Relaxed surfaces of ScCa2O3 (P-3m1)

Miller indices refer to the conventional cell with roughly a = 3.3 Å, c = 7.9 Å. A slab's termination, or an adsorbate's site, needn't be the most stable one. Unless it was free, the lattice is the bulk crystal's, which may come from another functional.

A (01-12) slab (10 Ca, 15 O and 5 Sc atoms), relaxed in r2SCAN+rVV10:
30
Lattice="3.2658 0 0 0 9.9072 0 0 0 24.4721" pbc="T T F"
Ca 1.633 1.639 7.397
Ca 1.633 4.996 7.435
O 0 3.32 7.56
O 0 6.867 7.631
Sc 1.633 8.327 7.727
O 0 9.813 7.826
O 1.633 4.95 9.837
Ca 0 3.258 9.86
Ca 0 6.602 9.918
O 1.633 8.388 9.86
Sc 0 0.051 9.968
O 1.633 1.535 9.953
O 0 0.079 12.194
Sc 1.633 1.615 12.236
Ca 1.633 4.872 12.222
O 0 6.568 12.236
Ca 1.633 8.264 12.25
O 0 3.151 12.278
O 1.633 1.695 14.519
Sc 0 3.179 14.504
O 1.633 4.749 14.612
Ca 0 6.535 14.554
O 1.633 8.187 14.636
Ca 0 9.879 14.612
O 0 3.324 16.646
Sc 1.633 4.81 16.745
O 0 6.269 16.841
O 0 9.817 16.912
Ca 1.633 8.141 17.037
Ca 1.633 1.59 17.075

A (01-11) slab (20 Ca, 30 O and 10 Sc atoms), relaxed in r2SCAN+rVV10:
60
Lattice="6.5315 0 0 -1.6329 8.6113 0 0 0 28.3767" pbc="T T F"
Sc 0.01 0.408 7.705
Ca -0.015 3.448 8.049
O 5.08 1.614 8.245
Ca 3.271 3.054 8.231
O 1.449 1.631 8.25
O 1.649 4.753 8.811
O 4.877 4.702 8.884
Ca 3.277 6.332 9.025
Ca 0.024 6.417 9.106
O 4.903 8.192 9.684
O 1.63 8.133 9.869
Sc 1.67 0.966 10.239
Sc 4.856 0.952 10.225
O 3.261 2.381 10.648
O 0.007 2.359 10.789
Ca 1.629 4.097 11.008
Ca 4.905 4.085 11.035
O -0.004 5.721 11.456
O 3.272 5.713 11.459
Ca 4.894 7.31 11.915
Ca 1.639 7.283 11.961
O 1.629 0.411 12.375
O 4.902 0.409 12.378
Sc -0.009 1.868 12.885
Sc 3.275 1.871 12.889
O 1.626 3.325 13.33
O 4.907 3.326 13.328
Ca -0.003 5.009 13.736
Ca 3.27 5.005 13.729
O 1.634 6.618 14.213
O 4.898 6.638 14.163
Ca 0.003 8.246 14.64
Ca 3.262 8.251 14.648
O 0.007 1.32 15.046
O 3.257 1.319 15.049
Sc 1.642 2.776 15.492
Sc 4.889 2.773 15.488
O 0.004 4.234 16.002
O 3.262 4.235 15.999
Ca 4.892 5.973 16.416
Ca 1.638 5.946 16.461
O 0.004 7.534 16.92
O 3.259 7.543 16.918
Ca 3.259 0.559 17.342
Ca 0.004 0.548 17.369
O 1.626 2.285 17.588
O 4.903 2.264 17.729
Sc -0.037 3.678 18.138
Sc 3.308 3.692 18.152
O 4.902 5.122 18.508
O 1.628 5.064 18.693
Ca -0.024 6.839 19.271
Ca 3.254 6.924 19.352
O 1.655 8.554 19.493
O 4.883 8.503 19.566
Ca 4.894 1.59 20.146
O 0.184 3.014 20.126
O 3.085 3.03 20.132
Ca 1.648 1.196 20.327
Sc 1.623 4.236 20.672

A (01-13) slab (12 Ca, 18 O and 6 Sc atoms), relaxed in r2SCAN+rVV10 with the first 14 atoms held:
36
Lattice="3.2658 0 0 -1.6329 11.7536 0 0 0 26.3588" pbc="T T F"
Ca 0 7.296 11.02
O 1.633 5.602 11.424
Sc 0 4.083 11.647
O 1.633 2.564 11.869
Ca 0 0.871 12.273
O 0 10.981 12.625
Ca 1.633 9.338 12.977
O 0 7.644 13.382
Sc 1.633 6.125 13.604
O 0 4.606 13.826
Ca 1.633 2.912 14.23
O 0 1.269 14.582
Ca 0 11.379 14.934
O 1.633 9.686 15.339
O 1.633 1.28 7.779
Sc 0 0.081 7.904
O 0 10.288 8.086
Ca 1.633 8.477 8.222
O 0 6.884 8.756
Ca 1.633 5.254 8.911
O 0 3.605 9.538
Sc 1.633 2.126 9.656
O 0 0.542 9.955
Ca 0 10.528 10.362
O 1.633 8.928 10.646
Sc 0 8.116 15.53
O 1.633 6.656 15.815
Ca 0 4.947 16.254
O 1.633 3.309 16.637
Ca 0 1.637 17.052
O 0 11.574 17.196
Sc 1.633 10.165 17.394
O 0 8.71 17.612
Ca 1.633 7.15 18.297
O 0 5.522 18.483
Ca 1.633 4.042 19.103

A (0001) slab (4 Ca, 6 O and 2 Sc atoms), relaxed in r2SCAN+rVV10 with the first 5 atoms held:
12
Lattice="3.2658 0 0 -1.6329 2.8282 0 0 0 29.8235" pbc="T T F"
O 1.633 0.943 11.756
Sc 0 0 12.968
O 0 1.885 14.18
Ca 1.633 0.943 15.644
O 0 0 17.035
Ca 1.633 0.943 7.458
O 0 0 8.899
Ca 0 1.885 10.285
Ca 0 1.885 18.447
O 1.633 0.943 19.832
Sc 0 0 21.255
O 0 1.885 21.952
